Relaxed point defects in Pb3Ta4O13 (R3m)

Each is one defect in a periodic cell, named by the atoms that it adds and removes. Nearby atoms may have rearranged, and its site needn't be the most stable one. Unless it was free, the lattice is the bulk crystal's, which may come from another functional.

Zr in place of one Ta atom (O52Pb12Ta15Zr, charge +1), loosely relaxed in r2SCAN:
80
Lattice="0 8.6437 6.1064 7.4856 -4.3218 6.1064 7.4856 4.3218 -6.1064" pbc="T T T"
Ta 7.45 2.172 -3.033
Ta 5.643 5.475 -2.952
O 6.118 3.571 -2.716
O 7.512 5.927 -2.735
O 8.847 3.527 -2.541
O 5.201 5.724 -1.096
O 9.825 5.654 -1.087
O 7.494 1.665 -1.047
Pb 9.311 3.309 -0.138
Ta 7.51 0.034 -0.048
Zr 7.616 12.708 -0.007
Pb 5.605 3.251 0.085
Pb 7.493 6.494 0.076
O 7.467 4.338 0.473
O 1.615 0.648 1.149
O 6.119 0.785 1.145
O 13.496 0.756 1.076
O 3.737 4.845 1.094
O 11.192 4.929 1.143
O 5.167 7.25 1.141
O 9.83 7.345 1.125
O 8.896 0.669 1.191
O 7.515 11.14 1.171
O 2.393 2.933 2.648
O 5.152 2.968 2.561
O 12.597 2.962 2.596
O 7.505 7.052 2.586
O 11.262 0.562 2.704
O 9.867 2.91 2.694
O 3.804 0.559 2.773
O 6.113 9.424 2.817
O 8.877 9.45 2.766
Ta 1.915 1.037 3.007
Ta 9.415 1.031 3.048
Ta 5.654 1.117 3.029
Ta 3.72 4.337 3.002
Ta 11.209 4.312 2.987
Ta 5.629 7.564 3.027
Ta 9.375 7.618 3.025
O 2.361 5.666 3.375
O 3.773 8.059 3.442
O 6.141 -0.786 3.527
O 7.52 1.597 3.483
O 5.134 5.662 3.485
O 9.848 5.684 3.472
O 12.618 5.657 3.452
O 11.241 8.062 3.464
O 8.82 -0.84 3.6
O 9.812 1.3 5.039
O 5.204 1.475 4.982
O 3.738 3.835 4.961
O 11.215 3.802 4.974
O 1.606 7.625 4.998
O 13.51 7.645 5.014
O 6.108 7.748 5.008
O 8.905 7.79 4.991
Pb 5.616 5.41 5.84
Pb 9.409 5.425 5.813
Pb 7.446 2.219 5.904
Pb 13.08 5.403 5.862
Pb 11.279 8.606 5.927
Pb 5.413 -0.846 5.957
Pb 1.944 5.376 5.961
Pb 3.762 8.594 5.974
Ta 3.724 2.224 6.083
Ta 11.21 2.208 6.104
Pb 9.24 -0.934 6.164
O 6.785 -2.684 6.253
O 11.235 6.463 6.399
O 7.353 0.124 6.452
O 3.8 6.446 6.463
O 5.141 3.018 7.248
O 9.863 3.048 7.234
O 7.475 6.938 7.191
O 7.507 2.775 8.727
Ta 7.466 6.566 8.995
Ta 5.639 3.221 9.137
Ta 9.368 3.266 9.119
O 6.165 5.135 9.09
O 8.81 5.144 9.114
